Relaxed crystal structures

OsAsS (P21/c), relaxed in r2SCAN:
{"group": "P2_1/c", "cell": {"a": 5.95, "b": 5.917, "c": 5.996, "beta": 111.15}, "sites": [["Os", "4e", 0.2166, 0.0053, 0.204], ["As", "4e", 0.3505, 0.6267, 0.1265], ["S", "4e", 0.1563, 0.1272, 0.8148]]}

RhAsS (P213), relaxed in r2SCANh:
{"group": "P2_13", "cell": {"a": 5.789}, "sites": [["Rh", "4a", 0.9977, 0.9977, 0.9977], ["As", "4a", 0.6151, 0.6151, 0.6151], ["S", "4a", 0.3872, 0.3872, 0.3872]]}

RhAsS (Pca21), relaxed in r2SCAN:
{"group": "Pca2_1", "cell": {"a": 5.809, "b": 5.817, "c": 5.8}, "sites": [["Rh", "4a", 0.9999, 0.2531, 0], ["As", "4a", 0.6145, 0.8661, 0.6145], ["S", "4a", 0.3866, 0.6366, 0.3875]]}

CuAsS (Pnma), relaxed in r2SCAN:
{"group": "Pnma", "cell": {"a": 11.339, "b": 3.77, "c": 5.41}, "sites": [["Cu", "4c", 0.1741, 0.25, 0.0671], ["As", "4c", 0.0134, 0.25, 0.3486], ["S", "4c", 0.1683, 0.75, 0.8272]]}

PtSiS (P213), relaxed in r2SCAN:
{"group": "P2_13", "cell": {"a": 5.808}, "sites": [["Pt", "4a", 0.0098, 0.0098, 0.0098], ["Si", "4a", 0.6074, 0.6074, 0.6074], ["S", "4a", 0.3873, 0.3873, 0.3873]]}
